Relaxed structures: amorphous SiO2/HfO2 with an oxide layer of 75% Zr and 25% Bi

Each slab has the added oxide between SiO2 below and HfO2 above. Learned potentials melted, quenched and relaxed it. DFT then relaxed only its middle, for up to 12 steps.

A slab (Bi2Hf24O111Si24Zr6), relaxed in r2SCAN:
167
Lattice="10.5 0 0 0 10.5 0 0 0 29" pbc="T T F"
O 1.223 1.496 5.142
O 0.797 4.043 5.134
O 8.543 4.627 5.11
O 10.306 6.548 5.132
O 3.434 2.932 5.426
O 5.775 4.204 5.371
O 0.224 9.252 5.47
Si 10.056 5 5.615
Si 1.808 2.898 5.75
Si 1.114 0.074 5.923
Si 7.151 4.893 5.934
O 6.842 6.506 5.966
O 2.092 7.518 5.963
Si 0.482 7.724 6.015
O 2.669 10.062 5.976
Si 4.738 3.371 6.329
O 4.549 8.046 6.272
Si 3.081 8.616 6.61
Si 5.918 7.465 6.904
O 5.706 2.26 7.099
O 10.038 4.964 7.246
O 0.391 0.531 7.291
O 1.788 3.089 7.388
O 7.397 4.171 7.381
O 6.677 8.809 7.385
O 8.363 1.619 7.476
O 4.088 4.281 7.525
O 0.072 7.45 7.59
Si 7.131 2.637 7.866
Si 9.507 0.617 8.098
O 1.87 5.605 8.25
O 5.611 6.534 8.196
O 2.691 8.867 8.176
O 8.942 9.605 8.203
Si 2.647 4.184 8.26
Si 0.286 5.98 8.271
Si 7.537 9.067 8.731
O 7.152 2.557 9.472
O 7.628 7.646 9.499
Si 2.72 9.738 9.518
O 9.667 1.05 9.63
O 4.174 10.413 9.554
O 1.698 0.478 9.689
Si 6.336 6.669 9.699
O 6.727 10.067 9.731
O 3.023 3.769 9.803
O 10.241 6.127 9.754
O 0.7 2.918 10.28
Si 0.525 1.308 10.405
O 6.966 5.405 10.503
Si 5.39 10.467 10.591
O 2.398 8.672 10.658
O 5.287 7.261 10.77
Si 7.099 2.05 11.007
Si 1.932 3.694 10.992
O 5.582 1.477 11.147
Si 0.14 6.022 11.317
O 1.487 5.154 11.442
O 7.993 0.937 11.794
O 7.471 3.339 11.909
Si 7.706 4.944 11.866
O 9.331 5.251 11.885
O 5.023 9.548 11.865
O 0.427 0.985 11.989
O 0.634 7.389 12.033
Si 2.08 8.166 12.147
Si 4.964 7.954 12.215
O 2.196 2.899 12.386
O 3.464 7.396 12.609
Si 0.985 2.055 13.114
O 1.948 9.357 13.19
O 7.396 5.33 13.402
O 5.985 7.787 13.447
O 10.098 2.798 13.584
Zr 8.526 1.093 13.709
O 1.602 1.297 14.359
Zr 8.934 4.446 14.443
O 10.301 5.804 14.473
O 9.717 10.262 14.46
O 7.087 0.111 14.852
O 7.887 2.586 14.949
Zr 1.07 9.813 14.879
Zr 6.871 8.59 15.086
O 1.264 7.9 15.615
O 8.549 7.803 15.803
Bi 3.286 1.803 16.067
Bi 3.075 6.785 16.114
Zr 10.167 6.62 16.277
Zr 6.651 1.886 16.407
O 8.868 4.861 16.397
O 5.433 8.548 16.382
O 5.303 3.401 16.468
O 2.072 10.48 16.529
O 5.012 0.712 16.648
O 1.621 5.334 16.577
O 2.971 7.946 17.866
O 7.195 0.47 18.007
O 3.007 2.723 17.952
O 7.234 3.017 18.055
O 10.432 8.348 18.067
Hf 5.402 9.628 18.135
O 0.014 3.23 18.195
O 3.672 5.429 18.204
O 10.456 0.383 18.321
Hf 5.397 4.337 18.303
O 6.973 5.602 18.285
O 10.367 5.781 18.281
O 7.171 8.478 18.326
Hf 1.691 4.362 18.439
Hf 8.785 4.393 18.524
Hf 1.696 9.634 18.477
O 3.553 10.472 18.64
Hf 8.829 9.565 18.668
O 5.105 8.142 19.595
O 5.204 2.874 19.656
Hf 3.491 6.944 19.694
Hf 3.467 1.651 19.762
Hf 7.043 1.722 19.771
Hf 0.047 1.84 19.76
Hf 6.952 7.019 19.758
Hf 0.029 7.089 19.821
O 1.793 2.927 20.049
O 8.763 2.921 20.015
O 1.756 8.195 20.014
O 1.746 5.623 20.102
O 8.834 8.187 20.129
O 1.683 0.405 20.195
O 5.467 0.391 20.158
O 8.682 0.377 20.218
O 8.724 5.645 20.203
O 5.264 5.664 20.216
O 0.002 1.535 21.868
O 3.508 1.531 21.863
O 7.013 1.531 21.863
O 0.011 6.787 21.877
O 3.518 6.786 21.869
O 7.012 6.784 21.872
O 0.009 4.261 22.066
O 3.512 4.258 22.054
O 7.011 4.256 22.063
O 0.007 9.506 22.069
O 3.508 9.506 22.062
O 7.011 9.503 22.065
Hf 5.26 0.12 22.346
Hf 1.758 0.123 22.352
Hf 8.758 0.123 22.353
Hf 1.762 5.377 22.353
Hf 5.262 5.375 22.351
Hf 8.759 5.376 22.359
Hf 3.51 2.788 23.445
Hf 7.009 2.784 23.45
Hf 0.008 2.788 23.453
Hf 0.009 8.039 23.462
Hf 3.511 8.037 23.456
Hf 7.01 8.036 23.459
O 1.758 1.496 23.82
O 5.261 1.492 23.815
O 8.755 1.493 23.826
O 1.768 6.745 23.827
O 5.261 6.742 23.828
O 8.759 6.744 23.834
O 1.763 3.936 23.875
O 5.257 3.934 23.876
O 8.757 3.935 23.883
O 1.759 9.188 23.883
O 5.259 9.186 23.879
O 8.757 9.187 23.887

A slab (Bi2Hf24O111Si24Zr6), relaxed in r2SCAN:
167
Lattice="10.5 0 0 0 10.5 0 0 0 29" pbc="T T F"
O 4.267 8.167 5.138
O 5.078 5.465 5.192
O 4.216 2.88 5.267
O 3.462 0.288 5.381
O 9.48 2.924 5.579
O 6.843 3.628 5.631
O 1.594 2.156 5.661
Si 5.203 6.975 5.818
O 1.657 8.867 5.777
Si 3.172 1.799 5.938
Si 5.261 3.991 5.892
O 6.788 7.422 5.92
Si 3.259 9.254 5.889
O 10.28 0.239 6.014
O 8.656 5.58 6.101
O 9.494 8.159 6.15
Si 0.085 1.847 6.21
Si 8.335 3.964 6.205
Si 0.212 9.227 6.501
Si 8.275 7.118 6.582
O 4.516 6.729 7.257
O 3.427 1.845 7.549
O 4.916 3.97 7.504
O 3.715 9.208 7.459
O 0.013 2.103 7.811
O 8.313 3.641 7.786
O 0.502 9.185 8.119
O 8.092 7.309 8.202
Si 3.869 7.798 8.257
Si 4.4 2.756 8.477
Si 9.313 2.744 8.68
O 2.362 7.375 8.685
O 5.733 1.923 8.872
Si 1.138 8.257 9.235
O 8.378 1.598 9.278
O 9.981 3.741 9.727
O 4.616 7.88 9.716
O 3.617 3.157 9.792
Si 8.409 7.295 9.796
Si 6.93 1.918 9.952
O 10.125 7.68 10.057
O 8.078 5.871 10.43
O 1.457 9.154 10.534
O 6.907 3.413 10.571
O 7.657 8.493 10.61
O 6.898 0.591 10.897
O 5.533 5.736 10.851
O 1.402 2.54 11.056
Si 4.574 7.016 11.149
Si 2.996 2.767 11.248
Si 0.209 3.645 11.168
Si 6.91 4.926 11.187
O 9.508 10.015 11.347
O 0.924 5.096 11.399
O 3.023 6.596 11.374
Si 0.116 8.839 11.404
Si 7.852 9.915 11.452
O 3.623 1.541 12.038
O 3.273 4.108 12.112
Si 2.305 5.392 12.197
O 9.653 3.23 12.267
O 5.012 7.721 12.555
O 7.192 4.834 12.738
O 0.431 8.171 12.769
O 7.512 9.865 13.031
O 5.967 1.493 13.668
O 9.659 5.75 13.704
O 2.05 5.671 13.759
Bi 7.757 7.184 13.829
Zr 8.772 3.919 13.939
O 4.21 9.81 13.942
Zr 4.005 1.317 13.996
Si 7.238 0.636 14.134
Si 4.655 8.281 14.117
O 8.634 1.488 14.198
Bi 0.188 10.415 14.451
Zr 0.437 6.959 14.585
O 2.038 0.865 14.758
O 3.161 3.165 14.823
O 3.495 7.446 14.932
O 6.071 8.067 14.945
O 9.224 8.101 15.055
O 7.631 5.662 15.293
O 7.237 3.236 15.39
O 10 3.376 15.385
O 7.095 0.068 15.62
Hf 3.008 4.926 15.613
O 1.044 8.75 15.675
Si 6.653 4.61 16.031
O 5.061 5.029 16.037
O 1.103 5.909 16.172
O 10.305 0.596 16.431
Zr 8.811 2.092 16.438
Zr 2.223 1.808 16.626
O 4.139 1.541 16.704
Hf 2.896 8.415 16.726
O 4.587 9.281 16.728
Hf 6.499 9.09 16.936
O 2.299 3.884 17.209
O 2.248 10.265 17.499
O 6.967 4.581 17.62
Hf 10.301 9.096 17.581
O 8.389 9.716 17.715
O 3.635 6.742 17.758
O 7.37 1.942 17.854
O 9.414 3.575 17.88
Zr 10.464 5.29 17.93
O 9.413 7.053 17.936
O 6.502 7.338 18.063
O 1.355 7.816 18.153
Hf 5.289 5.57 18.412
Hf 5.296 1.63 18.476
O 4.596 3.615 18.474
O 6.066 10.241 18.642
O 1.61 2.003 18.674
O 0.232 10.047 19.23
Hf 2.754 3.575 19.336
O 1.364 5.215 19.339
Hf 7.843 3.499 19.427
Hf 2.09 0.125 19.497
Hf 7.891 0.247 19.506
Hf 2.527 7.011 19.528
Hf 7.964 6.953 19.461
O 3.719 1.652 19.9
O 9.137 5.275 19.856
O 6.586 5.396 19.889
O 3.27 8.878 19.88
O 9.048 1.865 19.99
O 6.472 2.01 20.041
O 3.831 5.454 19.976
O 8.556 8.805 20.059
O 2.542 0.091 21.615
O 7.792 0.088 21.616
O 2.542 3.589 21.617
O 7.789 3.591 21.617
O 2.542 7.091 21.614
O 7.792 7.086 21.614
O 5.069 0.091 21.816
O 10.322 0.087 21.815
O 5.069 3.593 21.815
O 10.319 3.585 21.816
O 5.071 7.091 21.813
O 10.32 7.088 21.813
Hf 3.959 1.841 22.1
Hf 9.209 1.836 22.101
Hf 3.958 5.342 22.1
Hf 9.209 5.337 22.099
Hf 3.959 8.84 22.1
Hf 9.21 8.839 22.1
Hf 1.298 0.086 23.203
Hf 6.544 0.089 23.202
Hf 1.295 3.585 23.202
Hf 6.544 3.591 23.203
Hf 1.294 7.087 23.201
Hf 6.547 7.089 23.201
O 0.152 1.836 23.627
O 2.593 1.838 23.573
O 5.399 1.843 23.628
O 7.84 1.838 23.572
O 0.152 5.337 23.625
O 2.593 5.34 23.573
O 5.402 5.343 23.627
O 7.843 5.342 23.574
O 0.152 8.837 23.627
O 2.593 8.838 23.573
O 5.401 8.839 23.627
O 7.842 8.841 23.571

A slab (Bi2Hf24O111Si24Zr6), relaxed in r2SCAN:
167
Lattice="10.5 0 0 0 10.5 0 0 0 30" pbc="T T F"
O 6.141 0.869 5.496
O 4.824 8.987 5.617
O 6.362 3.542 5.722
O 5.346 5.989 5.674
O 8.602 1.873 5.782
O 3.577 0.885 6.116
Si 7.016 2.098 6.122
Si 4.957 0.007 6.224
O 10.083 3.88 6.245
O 0.947 1.643 6.257
O 9.335 6.486 6.307
Si 5.143 7.518 6.284
O 1.465 5.712 6.35
Si 9.977 2.309 6.591
Si 5.979 4.816 6.652
Si 10.425 5.354 6.802
O 6.708 7.78 6.764
Si 2.174 0.802 6.937
O 1.809 9.721 6.908
O 3.753 7.246 7.147
Si 7.979 6.825 7.182
O 7.331 5.355 7.371
Si 2.366 6.455 7.501
O 6.782 2.084 7.735
O 5.356 10.391 7.821
O 5.014 4.557 7.933
O 1.222 7.476 8.046
O 9.706 1.882 8.138
Si 1.21 9.049 8.256
O 10.347 5.186 8.417
O 2.41 1.189 8.533
O 8.545 7.534 8.502
O 10.334 9.829 8.531
Si 6.513 0.741 8.592
O 2.702 5.34 8.628
O 7.905 10.429 8.611
Si 9.359 0.531 8.972
Si 4.13 4.897 9.249
O 2.049 9.352 9.609
Si 2.301 0.411 9.974
O 5.942 1.256 10.011
Si 10.299 4.748 10.014
O 4.898 6.084 10.063
Si 8.795 7.294 10.081
O 3.797 3.722 10.271
O 9.246 0.853 10.525
O 9.063 3.771 10.506
O 9.876 6.193 10.59
O 7.349 6.849 10.606
O 1.156 4.116 10.725
O 3.666 0.274 10.833
O 9.412 8.597 10.809
O 5.359 8.592 10.861
O 1.233 1.109 10.973
Si 5.808 7.02 11.043
Si 2.648 4.153 11.476
Si 10.29 0.949 11.739
Zr 5.143 1.931 11.681
Si 4.381 9.539 11.747
O 2.708 5.755 11.904
O 6.967 2.78 12.028
Si 8.51 3.309 11.987
O 3.284 3.018 12.441
O 3.303 8.488 12.362
Si 9.971 8.548 12.352
O 0.851 7.682 12.523
O 9.68 2.23 12.56
O 5.837 6.615 12.601
O 5.157 0.157 12.658
Si 2.382 7.162 12.735
O 10.326 10.128 12.668
O 8.649 4.527 13.087
O 8.784 7.961 13.248
Zr 7.382 6.571 13.916
O 2.614 6.76 14.271
Bi 9.92 4.194 14.808
O 6.605 4.983 14.928
O 9.391 6.179 15.035
O 6.629 7.759 15.318
O 3.324 4.262 15.746
Zr 3.448 6.377 16.027
Bi 10.223 7.775 16.233
O 8.6 3.618 16.294
O 3.557 8.496 16.267
O 8.8 9.411 16.342
O 2.928 0.791 16.735
Zr 6.755 4.259 16.674
Zr 3.535 2.872 17.015
Zr 7.14 8.673 16.956
O 1.832 6.262 17.091
Si 3.707 9.858 17.071
O 5.49 2.668 17.159
O 5.239 5.812 17.175
O 5.327 10.168 17.296
O 8.627 7.006 17.401
O 3.205 4.24 18.579
O 3.133 9.629 18.625
O 7.251 4.942 18.761
O 6.745 7.68 18.835
O 7.42 10.161 18.779
Hf 5.722 0.974 18.939
O 7.4 2.168 18.945
O 0.101 4.826 18.871
O 0.168 10.065 18.895
O 3.714 1.762 19.036
O 0.25 2.065 18.955
O 0.233 7.343 18.989
Hf 1.847 5.982 19.125
Hf 5.458 6.145 19.134
O 3.657 7.045 19.085
Hf 9.038 6.072 19.178
Hf 1.861 0.706 19.283
Hf 9.055 0.819 19.332
O 5.327 9.921 20.288
Hf 3.624 3.351 20.419
Hf 0.185 3.488 20.442
Hf 7.181 3.526 20.445
O 5.327 4.584 20.441
Hf 3.63 8.61 20.422
Hf 0.187 8.714 20.462
Hf 7.104 8.835 20.465
O 1.936 4.596 20.701
O 8.9 4.604 20.705
O 5.528 2.097 20.82
O 8.813 7.361 20.78
O 1.935 9.881 20.779
O 8.932 9.898 20.77
O 1.926 2.058 20.889
O 8.978 2.088 20.926
O 1.899 7.346 20.887
O 5.435 7.411 20.941
O 0.167 3.248 22.566
O 7.168 3.247 22.562
O 3.66 3.25 22.564
O 0.165 8.497 22.561
O 3.66 8.499 22.561
O 7.168 8.498 22.558
O 0.169 0.721 22.755
O 3.668 0.725 22.755
O 7.169 0.722 22.756
O 0.171 5.97 22.756
O 3.668 5.973 22.755
O 7.17 5.971 22.75
Hf 1.918 1.842 23.048
Hf 5.42 1.839 23.047
Hf 8.92 1.839 23.048
Hf 1.918 7.09 23.047
Hf 5.42 7.089 23.042
Hf 8.921 7.088 23.043
Hf 0.169 4.504 24.149
Hf 3.668 4.507 24.147
Hf 7.17 4.505 24.143
Hf 0.168 9.752 24.145
Hf 3.668 9.756 24.145
Hf 7.169 9.752 24.143
O 1.917 3.214 24.52
O 5.418 3.215 24.515
O 8.919 3.212 24.518
O 1.916 8.464 24.516
O 5.419 8.463 24.51
O 8.918 8.461 24.513
O 1.92 0.406 24.574
O 5.418 0.404 24.573
O 8.919 0.402 24.575
O 1.921 5.656 24.577
O 5.422 5.655 24.57
O 8.918 5.655 24.572

A slab (Bi2Hf24O111Si24Zr6), relaxed in r2SCAN:
167
Lattice="10.5 0 0 0 10.5 0 0 0 29" pbc="T T F"
O 1.266 4.502 5.131
O 0.423 7.21 5.239
O 9.204 5.132 5.308
O 2.024 1.841 5.456
O 6.231 4.824 5.496
O 1.295 9.807 5.524
O 7.524 7.031 5.564
O 6.347 9.361 5.646
Si 0.225 5.643 5.695
O 9.134 9.117 5.679
O 3.734 3.728 5.84
Si 7.704 5.474 5.902
Si 2.143 3.384 5.96
Si 0.193 8.676 5.964
O 3.873 10.435 6.048
Si 7.675 8.526 6.126
Si 2.305 0.413 6.19
Si 4.957 4.532 6.524
Si 5.14 9.681 6.721
O 4.251 5.845 7.162
O 0.579 5.734 7.289
O 1.551 3.405 7.502
O 7.866 5.01 7.451
O 4.654 8.32 7.46
O 0.396 8.59 7.556
O 5.615 3.677 7.741
O 2.048 0.667 7.773
O 7.579 8.41 7.751
O 5.914 10.472 7.922
O 7.849 2.363 8.19
Si 4.088 7.032 8.25
Si 7.139 3.821 8.27
Si 1.022 4.642 8.414
O 2.556 7.418 8.6
Si 7.001 9.549 8.746
Si 1.189 8.236 8.904
O 8.272 10.441 9.091
Si 2.149 0.507 9.399
Si 8.036 1.455 9.515
O 10.225 4.357 9.464
O 2.127 5.088 9.506
O 4.954 6.789 9.59
O 1.418 9.594 9.719
O 3.687 0.495 9.791
O 7.056 4.196 9.846
O 0.613 7.219 10.03
O 6.464 8.906 10.094
O 1.323 1.601 10.306
O 6.611 1.706 10.292
O 9.271 1.702 10.479
Si 1.686 6.164 10.687
Si 5.553 7.743 10.782
Si 6.505 3.195 11.016
Si 9.982 4.576 11.073
Si 0.107 1.72 11.37
O 5.038 3.647 11.503
Bi 4.726 0.179 11.578
O 8.673 5.339 11.585
O 2.994 6.375 11.573
O 4.478 8.552 11.637
O 0.673 5.466 11.748
O 6.539 6.833 11.68
O 10.429 3.251 11.964
O 7.502 3.021 12.243
Zr 3.881 4.893 12.564
Si 7.764 6.255 12.581
O 0.156 0.786 12.674
O 3.08 0.546 12.774
O 2.488 3.874 13.366
O 8.633 7.302 13.415
O 6.934 5.301 13.646
O 5.438 1.774 13.908
O 0.82 8.945 13.875
Zr 0.625 4.39 14.036
Si 0.486 0.027 14.098
O 4.512 5.959 14.131
Zr 6.996 2.985 14.175
O 9.137 3.886 14.45
O 0.686 6.254 14.49
Hf 3.739 0.954 14.57
Si 5.872 5.588 14.944
Bi 2.414 7.709 14.943
O 9.576 10.262 14.901
O 1.557 0.831 15.032
Hf 9.563 8.064 15.026
O 4.483 9.714 15.052
O 5.948 4.08 15.481
O 7.605 9.007 15.557
O 7.774 2.077 15.796
O 0.782 3.606 15.909
O 6.419 6.7 15.945
O 3.465 2.292 16.087
Hf 5.711 8.707 16.281
Hf 9.334 3.331 16.366
O 0.893 8 16.396
Zr 8.216 0.202 16.552
O 9.113 6.868 16.587
O 3.945 7.662 16.647
O 3.903 4.88 16.845
O 9.932 1.556 16.987
Zr 1.482 1.78 17.17
Si 4.061 3.329 17.208
O 6.208 10.276 17.498
O 8.938 4.662 17.826
O 9.291 9.674 17.753
O 2.199 0.129 17.856
Hf 7.648 6.426 18.029
Zr 0.303 6.89 18.023
O 5.301 2.819 18.093
Hf 4.186 6.426 18.218
O 2.801 3.012 18.275
O 5.959 5.351 18.263
O 2.096 5.925 18.313
O 6.191 7.877 18.298
O 0.475 2.99 18.961
O 9.012 7.376 19.142
O 3.884 8.227 19.349
O 0.87 8.259 19.274
Hf 5.712 9.563 19.456
O 7.662 2.683 19.599
Hf 6.053 3.873 19.606
Hf 2.033 4.337 19.582
Hf 2.375 9.628 19.553
Hf 9.263 3.802 19.701
Hf 9.482 9.319 19.651
O 4.016 5.047 19.993
O 4.129 0.18 20.09
O 0.325 5.327 20.086
O 7.645 5.266 20.056
O 7.558 10.137 20.059
O 0.525 0.079 20.154
O 2.288 4.086 21.732
O 5.792 4.078 21.735
O 9.288 4.081 21.732
O 2.283 9.332 21.732
O 5.79 9.329 21.737
O 9.28 9.332 21.735
O 2.288 1.356 21.934
O 5.789 1.353 21.941
O 9.286 1.357 21.936
O 2.286 6.609 21.918
O 5.785 6.602 21.925
O 9.284 6.606 21.922
Hf 0.535 0.242 22.221
Hf 4.036 0.242 22.228
Hf 7.537 0.239 22.229
Hf 0.535 5.491 22.21
Hf 4.034 5.489 22.216
Hf 7.535 5.487 22.216
Hf 2.289 2.828 23.318
Hf 5.79 2.824 23.322
Hf 9.29 2.827 23.32
Hf 2.285 8.072 23.311
Hf 5.787 8.07 23.316
Hf 9.284 8.071 23.314
O 0.539 1.676 23.749
O 0.537 4.117 23.683
O 4.036 4.115 23.688
O 7.54 4.115 23.69
O 0.536 6.921 23.738
O 4.033 6.92 23.742
O 7.535 6.918 23.742
O 0.531 9.361 23.686
O 4.031 9.36 23.69
O 7.534 9.359 23.695
O 4.038 1.676 23.754
O 7.54 1.674 23.757

A slab (Bi2Hf24O111Si24Zr6), relaxed in r2SCAN:
167
Lattice="10.5 0 0 0 10.5 0 0 0 29" pbc="T T F"
O 4.432 2.27 5.037
O 1.666 3.479 5.154
O 6.175 0.134 5.322
O 9.395 3.806 5.381
O 7.003 2.709 5.455
O 8.606 9.774 5.706
Si 5.783 1.675 5.764
Si 3.135 2.977 5.77
O 7.207 5.324 5.997
O 6.801 7.912 5.979
O 0.163 8.031 6.029
Si 0.353 3.848 6.105
Si 7.929 3.869 6.107
Si 7.053 9.508 6.148
O 0.58 0.2 6.262
O 3.737 4.37 6.335
Si 10.016 9.482 6.445
O 2.503 6.864 6.481
O 0.433 5.36 6.722
O 2.725 1.775 6.775
Si 6.63 6.561 6.884
Si 0.928 6.899 6.935
Si 3.577 5.791 7.081
O 5.041 6.431 7.172
Si 1.262 1.297 7.265
O 0.365 2.667 7.252
O 5.627 1.62 7.398
O 8.175 3.65 7.694
O 6.676 9.743 7.721
O 9.646 9.429 8.013
O 7.392 6.573 8.328
Si 6.426 0.661 8.456
O 2.892 5.455 8.512
O 0.65 7.372 8.49
O 1.536 0.612 8.694
O 7.923 1.244 8.719
Si 8.086 2.801 9.051
Si 10.21 8.513 9.22
O 9.461 5.394 9.712
Si 8.228 6.453 9.671
O 5.615 0.566 9.839
O 6.783 3.434 9.764
O 8.94 7.862 10.022
O 9.294 2.892 10.123
Si 3.229 4.984 10.067
Si 1.628 0.057 10.186
O 2.825 3.396 10.213
O 4.831 5.012 10.275
O 0.471 9.406 10.33
O 3.035 9.88 10.511
O 7.099 5.969 10.732
Si 6.255 4.549 10.782
Si 9.722 4.271 10.856
O 1.363 1.354 11.117
O 2.662 5.807 11.339
Si 5.972 0.281 11.408
Si 1.851 2.855 11.382
O 0.682 3.995 11.418
O 7.507 0.737 11.646
O 5.728 9.198 11.739
O 8.878 4.766 12.136
Bi 3.621 8.633 12.071
O 6.443 3.931 12.279
O 4.955 1.067 12.454
O 2.399 2.973 12.915
Bi 7.453 7.507 13.04
Si 7.785 4.192 13.211
Zr 8.556 0.913 13.335
O 0.127 1.096 13.468
Zr 2.321 5.268 13.457
O 8.371 9.42 13.637
O 2.402 9.916 13.553
O 2.529 7.234 13.848
O 8.65 3.014 13.912
Si 5.26 1.128 14.089
O 7.313 5.307 14.244
O 5.731 7.659 14.22
Zr 1.801 1.447 14.313
O 6.804 1.404 14.293
O 0.763 5.171 14.465
O 4.957 10.12 14.652
O 8.661 7.255 14.786
O 4.27 2.147 14.884
Hf 2.181 8.704 15.137
O 3.173 4.645 15.214
Si 5.427 8.758 15.366
O 9.011 0.633 15.505
Hf 8.874 9.113 15.586
O 0.785 2.623 15.685
O 0.331 8.782 15.891
O 2.405 0.159 16.015
Zr 9.209 2.615 15.969
O 4.012 8.246 16.071
Zr 8.149 5.77 16.174
O 6.793 8.981 16.263
O 7.408 3.754 16.388
Hf 1.363 4.602 16.41
Zr 4.46 3.578 16.506
O 9.81 4.642 16.49
O 1.604 6.594 17.053
O 8.91 7.656 17.259
O 2.803 3.122 17.372
O 4.321 5.43 17.579
O 6.887 6.124 17.636
Si 2.594 10.478 17.631
O 5.606 2.304 17.755
O 8.837 2.028 17.88
Hf 3.462 7.2 17.901
O 2.125 8.926 17.962
Hf 0.241 8.035 18.061
O 4.1 0.062 18.178
O 5.296 7.972 18.311
Hf 7.196 8.334 18.337
O 1.533 0.921 18.36
Hf 7.29 3.471 18.425
O 1.093 4.389 18.686
O 9.75 9.634 18.748
O 8.725 4.741 18.983
O 7.089 10.232 19.045
Hf 1.954 2.594 19.231
Hf 5.392 1.038 19.312
Hf 8.97 0.805 19.459
O 5.891 4.223 19.519
Hf 5.576 6.09 19.481
O 0.128 6.944 19.738
O 3.683 6.89 19.873
O 7.275 2.034 19.971
O 3.757 2.134 19.991
O 0.04 2.299 20.034
Hf 10.219 4.989 20.012
O 7.194 7.272 20.024
O 1.96 0.717 21.624
O 5.462 0.721 21.624
O 8.968 0.717 21.625
O 1.959 5.967 21.625
O 5.458 5.97 21.623
O 8.968 5.969 21.625
O 1.96 3.246 21.82
O 5.456 3.248 21.817
O 8.957 3.246 21.822
O 1.956 8.495 21.824
O 5.456 8.497 21.821
O 8.954 8.495 21.823
Hf 0.208 2.132 22.108
Hf 3.708 2.134 22.108
Hf 7.206 2.136 22.109
Hf 0.206 7.383 22.111
Hf 3.705 7.385 22.11
Hf 7.205 7.384 22.111
Hf 1.959 4.719 23.209
Hf 5.457 4.72 23.208
Hf 8.96 4.719 23.209
Hf 1.957 9.97 23.21
Hf 5.457 9.97 23.209
Hf 8.957 9.969 23.21
O 0.209 0.763 23.582
O 3.707 0.765 23.581
O 7.209 0.764 23.579
O 0.209 3.573 23.632
O 3.709 3.573 23.634
O 7.205 3.574 23.634
O 0.21 6.014 23.584
O 3.707 6.015 23.582
O 7.208 6.013 23.58
O 0.205 8.823 23.634
O 3.708 8.825 23.635
O 7.203 8.823 23.637
